Relaxed structures from a DFT study of C on N's site next to a vacancy of N in Si3N4 (P63/m)

They can include metastable forms, forms that only their symmetry keeps from distorting, and reference structures, such as a clean host or a free molecule. Many lattices were held, and may come from another functional. Learned potentials proposed many of the starting structures, and made any amorphous part.

A supercell with the defect (1 C, 46 N and 36 Si atoms), relaxed in HSE06:
83
Lattice="3.8027 -6.5865 -5.8122 3.8027 6.5865 -5.8122 7.6055 0 5.8122" pbc="T T T"
N 6.255 -1.958 -9.458
N 10.054 -0.215 -9.457
N 6.599 2.169 -9.447
Si 5.402 -1.529 -8.002
Si 10.042 -1.155 -8.002
Si 7.408 2.651 -7.994
N 10.04 -0.211 -6.558
Si 5.108 1.133 -6.561
Si 9.844 1.527 -6.569
N 6.523 2.149 -6.574
Si 7.825 -2.665 -6.537
N 6.235 -1.964 -6.541
N 5.187 -4.624 -5.097
Si 3.602 -3.922 -5.085
N 3.803 -2.202 -5.067
N 8.625 -2.153 -5.081
N 11.415 -2.19 -5.099
Si 5.393 -1.527 -5.086
Si 13.005 -1.508 -5.09
Si 10.038 -1.133 -5.087
N 5.207 0.208 -5.086
N 12.818 0.217 -5.088
C 9.003 2.029 -5.089
Si 7.333 2.222 -5.089
N 4.92 4.398 -5.091
Si 6.394 5.407 -5.093
Si 6.029 -5.077 -3.654
N 7.61 -4.379 -3.642
N 10.384 -4.398 -3.629
Si 7.816 -2.661 -3.627
N 6.22 -1.966 -3.627
N 2.414 -0.207 -3.63
N 10.034 -0.208 -3.618
Si 5.11 1.134 -3.612
Si 12.792 1.162 -3.635
Si 9.838 1.529 -3.605
N 3.777 2.209 -3.637
N 6.521 2.155 -3.606
N 11.432 2.211 -3.593
Si 4.047 3.924 -3.646
N 9.988 4.617 -3.649
N 7.613 4.378 -2.25
N 5.181 -4.643 -2.216
Si 11.199 -3.916 -2.176
N 11.416 -2.205 -2.175
N 8.605 -2.143 -2.168
Si 5.379 -1.528 -2.169
Si 2.416 -1.157 -2.177
Si 10.036 -1.155 -2.175
N 5.182 0.195 -2.169
N 12.797 0.192 -2.191
N 8.97 1.949 -2.15
Si 7.401 2.664 -2.185
N 4.832 4.417 -2.181
Si 9.204 5.073 -2.183
N 3.788 -2.216 -2.113
N 7.632 -4.372 -0.761
Si 8.994 -5.421 -0.73
N 10.4 -4.41 -0.723
Si 7.789 -2.657 -0.718
N 6.181 -1.97 -0.71
N 2.439 -0.211 -0.73
N 10.024 -0.207 -0.715
Si 5.181 1.157 -0.718
Si 2.224 1.514 -0.728
Si 9.796 1.516 -0.707
N 3.807 2.206 -0.733
N 6.58 2.186 -0.731
N 11.38 2.209 -0.712
Si 11.641 3.925 -0.719
N 10.047 4.628 -0.723
N 8.606 -2.156 0.729
Si 5.255 -1.552 0.728
Si 10.024 -1.162 0.731
N 5.216 0.214 0.731
N 8.96 1.959 0.741
Si 7.385 2.684 0.727
Si 7.787 -2.66 2.173
Si 5.184 1.159 2.181
Si 9.8 1.519 2.185
N 8.603 -2.15 3.624
N 5.22 0.209 3.635
N 8.976 1.955 3.639

A supercell with the defect (1 C, 46 N and 36 Si atoms), relaxed in PBEsol:
83
Lattice="3.8027 -6.5865 -5.8122 3.8027 6.5865 -5.8122 7.6055 0 5.8122" pbc="T T T"
N 6.264 -1.968 -9.457
N 10.064 -0.212 -9.459
N 6.583 2.17 -9.449
Si 5.409 -1.542 -8.001
Si 10.048 -1.142 -7.997
Si 7.394 2.654 -7.998
N 10.036 -0.192 -6.552
Si 5.108 1.126 -6.558
Si 9.831 1.549 -6.566
N 6.504 2.175 -6.575
Si 7.839 -2.673 -6.537
N 6.243 -1.98 -6.54
N 5.175 -4.622 -5.099
Si 3.588 -3.921 -5.087
N 3.806 -2.202 -5.067
N 8.639 -2.156 -5.082
N 11.412 -2.191 -5.099
Si 5.402 -1.538 -5.087
Si 13.009 -1.523 -5.087
Si 10.043 -1.121 -5.085
N 5.209 0.197 -5.087
N 12.812 0.203 -5.088
C 8.996 2.085 -5.09
Si 7.319 2.343 -5.089
N 4.93 4.399 -5.092
Si 6.406 5.398 -5.092
Si 6.023 -5.073 -3.658
N 7.61 -4.387 -3.647
N 10.367 -4.408 -3.63
Si 7.832 -2.671 -3.628
N 6.231 -1.982 -3.629
N 2.425 -0.196 -3.63
N 10.032 -0.188 -3.622
Si 5.11 1.128 -3.619
Si 12.782 1.151 -3.635
Si 9.824 1.551 -3.609
N 3.777 2.209 -3.638
N 6.502 2.182 -3.604
N 11.43 2.211 -3.592
Si 4.06 3.921 -3.645
N 9.996 4.604 -3.645
N 5.169 -4.64 -2.221
Si 11.182 -3.918 -2.177
N 11.415 -2.205 -2.18
N 8.618 -2.141 -2.17
Si 5.392 -1.539 -2.173
Si 2.427 -1.147 -2.177
Si 10.043 -1.141 -2.177
N 5.19 0.185 -2.176
N 12.802 0.182 -2.189
Si 7.382 2.667 -2.177
N 4.842 4.42 -2.179
N 7.612 4.38 -2.246
Si 9.211 5.058 -2.178
N 3.794 -2.214 -2.108
N 8.957 1.957 -2.149
N 7.63 -4.373 -0.764
Si 8.982 -5.434 -0.73
N 10.385 -4.412 -0.723
Si 7.805 -2.659 -0.719
N 6.193 -1.982 -0.713
N 2.451 -0.208 -0.724
N 10.033 -0.195 -0.716
Si 5.171 1.133 -0.717
Si 2.218 1.519 -0.728
Si 9.79 1.528 -0.706
N 3.807 2.199 -0.734
N 6.563 2.179 -0.724
N 11.38 2.208 -0.713
Si 11.655 3.921 -0.72
N 10.055 4.616 -0.719
N 8.62 -2.152 0.728
Si 5.252 -1.605 0.728
Si 10.036 -1.151 0.731
N 5.2 0.174 0.728
N 8.949 1.966 0.741
Si 7.368 2.683 0.73
Si 7.801 -2.661 2.172
Si 5.172 1.134 2.177
Si 9.795 1.53 2.185
N 8.613 -2.143 3.622
N 5.216 0.194 3.636
N 8.965 1.956 3.64

A supercell with the defect (1 C, 46 N and 36 Si atoms), relaxed in RPBE:
83
Lattice="3.8027 -6.5865 -5.8122 3.8027 6.5865 -5.8122 7.6055 0 5.8122" pbc="T T T"
N 6.266 -1.962 -9.458
N 6.587 2.168 -9.449
Si 5.409 -1.539 -8.002
Si 10.045 -1.143 -7.996
Si 7.397 2.652 -7.998
N 10.031 -0.193 -6.551
Si 5.111 1.128 -6.557
Si 9.83 1.548 -6.565
N 6.509 2.175 -6.574
Si 7.836 -2.672 -6.537
N 6.242 -1.976 -6.541
N 5.174 -4.63 -5.099
Si 3.591 -3.923 -5.087
N 3.805 -2.203 -5.067
N 8.634 -2.152 -5.082
N 11.412 -2.191 -5.1
Si 5.401 -1.536 -5.087
Si 13.009 -1.519 -5.088
Si 10.04 -1.123 -5.085
N 5.215 0.199 -5.087
N 12.815 0.206 -5.088
C 8.997 2.087 -5.09
Si 7.323 2.34 -5.089
N 4.933 4.4 -5.092
Si 6.414 5.394 -5.092
Si 6.023 -5.078 -3.658
N 7.61 -4.387 -3.646
N 10.371 -4.411 -3.63
Si 7.828 -2.669 -3.628
N 6.229 -1.979 -3.629
N 2.423 -0.198 -3.63
N 10.026 -0.189 -3.623
Si 5.114 1.13 -3.619
Si 12.784 1.153 -3.635
Si 9.823 1.55 -3.61
N 3.778 2.21 -3.638
N 6.507 2.182 -3.605
N 11.43 2.212 -3.593
Si 4.06 3.923 -3.646
N 9.992 4.606 -3.646
N 6.26 6.37 -3.647
N 5.168 -4.648 -2.22
Si 11.185 -3.92 -2.177
N 11.415 -2.205 -2.182
N 8.611 -2.136 -2.169
Si 5.391 -1.537 -2.173
Si 2.424 -1.149 -2.177
Si 10.039 -1.142 -2.178
N 5.196 0.187 -2.177
N 12.807 0.185 -2.189
Si 7.385 2.665 -2.176
N 4.838 4.424 -2.179
N 7.612 4.38 -2.245
Si 9.211 5.061 -2.178
N 3.793 -2.215 -2.107
N 8.956 1.951 -2.149
N 7.63 -4.372 -0.763
Si 8.985 -5.432 -0.73
N 10.388 -4.414 -0.724
Si 7.8 -2.656 -0.719
N 6.188 -1.98 -0.712
N 2.45 -0.212 -0.724
N 10.029 -0.197 -0.716
Si 5.174 1.133 -0.716
Si 2.218 1.514 -0.727
Si 9.791 1.525 -0.707
N 3.808 2.198 -0.734
N 6.567 2.175 -0.724
N 11.381 2.209 -0.713
Si 11.654 3.924 -0.72
N 10.057 4.622 -0.718
N 8.613 -2.146 0.728
Si 5.241 -1.609 0.728
Si 10.033 -1.153 0.73
N 5.204 0.172 0.728
N 8.95 1.961 0.741
Si 7.371 2.681 0.73
Si 7.796 -2.658 2.171
Si 5.174 1.134 2.176
Si 9.796 1.526 2.185
N 8.607 -2.137 3.621
N 5.221 0.196 3.637
N 8.964 1.95 3.641

A supercell with the defect (1 C, 46 N and 36 Si atoms), relaxed in r2SCAN:
83
Lattice="3.8027 -6.5865 -5.8122 3.8027 6.5865 -5.8122 7.6055 0 5.8122" pbc="T T T"
N 6.256 -1.956 -9.458
N 10.054 -0.217 -9.457
N 6.598 2.169 -9.447
Si 5.405 -1.529 -8.001
Si 10.043 -1.155 -8.001
Si 7.407 2.65 -7.994
N 10.04 -0.21 -6.557
Si 5.111 1.133 -6.563
Si 9.839 1.528 -6.568
N 6.521 2.156 -6.574
Si 7.828 -2.665 -6.537
N 6.237 -1.965 -6.539
N 5.187 -4.627 -5.099
Si 3.604 -3.925 -5.085
N 3.804 -2.204 -5.067
N 8.627 -2.152 -5.081
N 11.416 -2.19 -5.098
Si 5.394 -1.527 -5.085
Si 13.007 -1.505 -5.089
Si 10.039 -1.132 -5.085
N 5.204 0.207 -5.087
N 12.816 0.218 -5.091
C 9 2.029 -5.088
Si 7.332 2.25 -5.087
N 4.917 4.397 -5.092
Si 6.39 5.401 -5.092
Si 6.027 -5.078 -3.655
N 7.609 -4.379 -3.644
N 10.383 -4.398 -3.628
Si 7.816 -2.66 -3.628
N 6.22 -1.967 -3.626
N 2.414 -0.207 -3.628
N 10.036 -0.206 -3.617
Si 5.11 1.136 -3.615
Si 12.792 1.163 -3.638
Si 9.835 1.53 -3.607
N 3.775 2.209 -3.637
N 6.518 2.162 -3.603
N 11.431 2.212 -3.597
Si 4.045 3.924 -3.644
N 9.987 4.616 -3.648
N 5.179 -4.644 -2.218
Si 11.198 -3.917 -2.173
N 11.417 -2.205 -2.175
N 8.606 -2.142 -2.169
Si 5.38 -1.526 -2.168
Si 2.414 -1.159 -2.176
Si 10.037 -1.154 -2.172
N 5.183 0.196 -2.171
N 12.799 0.192 -2.194
N 8.969 1.947 -2.15
Si 7.401 2.663 -2.181
N 4.833 4.417 -2.181
N 7.614 4.378 -2.245
Si 9.206 5.075 -2.181
N 3.788 -2.216 -2.115
N 7.629 -4.372 -0.762
Si 8.992 -5.419 -0.733
N 10.398 -4.41 -0.722
Si 7.789 -2.655 -0.72
N 6.18 -1.971 -0.71
N 2.439 -0.214 -0.728
N 10.025 -0.207 -0.713
Si 5.182 1.155 -0.719
Si 2.226 1.511 -0.729
Si 9.794 1.515 -0.707
N 3.808 2.205 -0.734
N 6.579 2.185 -0.728
N 11.38 2.207 -0.714
Si 11.64 3.923 -0.72
N 10.048 4.629 -0.721
N 8.607 -2.155 0.727
Si 5.253 -1.559 0.728
Si 10.026 -1.163 0.734
N 5.216 0.208 0.729
N 8.958 1.958 0.741
Si 7.384 2.683 0.73
Si 7.787 -2.659 2.17
Si 5.183 1.158 2.178
Si 9.797 1.518 2.185
N 8.602 -2.15 3.622
N 5.219 0.21 3.632
N 8.975 1.952 3.64
